Relaxed structures: In0.5Al0.4375Ga0.0625P/AlAs on GaAs(001)

Each layer is strained to the substrate's lattice, and an alloy is one quasirandom cell.

A superlattice of the two layers (Al35As24GaIn12P24), relaxed in r2SCAN:
96
Lattice="7.9917 0 0 0 7.9917 0 0 0 34.079" pbc="T T T"
Al 0.019 4.014 0.639
Al 3.981 4.013 0.629
Al 3.979 7.975 0.649
In 0.024 7.975 0.672
P 5.992 3.997 1.9
P 5.879 0.002 2.027
P 2.005 4.089 1.982
P 2.122 7.899 2.11
In 2.037 2.035 3.499
In 5.953 2.039 3.504
Al 2.034 5.957 3.466
In 5.955 5.956 3.503
P 0.116 5.989 4.84
P 0 1.994 4.973
P 3.872 5.875 4.963
P 3.994 2.105 5.096
In 0.04 4.033 6.444
Al 3.96 4.031 6.445
In 0.041 7.946 6.443
In 3.958 7.948 6.443
P 5.887 4.106 7.81
P 2.113 3.998 7.929
P 5.994 7.881 7.928
P 2 0 8.047
Al 2.032 2.033 9.293
In 5.953 2.033 9.287
Al 2.027 5.961 9.284
Ga 5.953 5.955 9.277
P 7.989 5.872 10.535
P 0.107 2.115 10.648
P 3.988 5.988 10.66
P 3.88 2 10.774
Al 0.031 4.031 12.02
Al 3.964 4.028 12.036
In 0.038 7.953 11.989
Al 3.962 7.957 12.032
P 5.997 4.002 13.274
P 5.904 0 13.353
P 1.995 4.119 13.398
P 2.093 7.876 13.478
In 2.013 2.02 14.848
In 5.978 2.021 14.849
Al 2.013 5.978 14.886
In 5.979 5.976 14.858
P 0.093 5.992 16.298
P 3.902 5.977 16.331
P 0.001 2.001 16.377
P 3.995 2.013 16.411
Al 0.018 4.012 17.647
Al 0.018 7.976 17.64
Al 3.979 4.012 17.68
Al 3.979 7.976 17.652
As 5.997 7.973 19.047
As 1.99 3.998 19.097
As 6.003 4.016 19.059
As 1.995 7.99 19.084
Al 1.995 1.996 20.499
Al 5.997 1.996 20.459
Al 1.995 5.997 20.504
Al 5.998 5.997 20.493
As 4.006 1.998 21.899
As 7.982 1.997 21.904
As 4 5.995 21.912
As 7.989 5.996 21.918
Al 4 0.004 23.326
Al 7.989 0.004 23.327
Al 4 3.994 23.326
Al 7.989 3.994 23.328
As 1.997 0.002 24.741
As 5.996 0.001 24.746
As 1.998 3.995 24.745
As 5.995 3.996 24.75
Al 1.996 1.996 26.163
Al 5.997 1.996 26.164
Al 1.996 5.997 26.164
Al 5.997 5.997 26.165
As 0 1.997 27.587
As 3.997 1.99 27.574
As 3.998 6.003 27.579
As 7.991 5.996 27.592
Al 3.999 0.004 29.009
Al 7.989 0.004 29.014
Al 3.999 3.993 28.976
Al 7.989 3.993 29.008
As 2 0.004 30.429
As 5.992 0.01 30.443
As 2.016 3.993 30.399
As 5.976 3.987 30.414
Al 2.016 2.011 31.836
Al 2.017 5.982 31.825
Al 5.975 5.983 31.832
Al 5.974 2.011 31.87
As 0.017 2.088 33.23
As 0.003 5.903 33.194
As 3.975 1.993 33.31
As 3.993 5.999 33.273
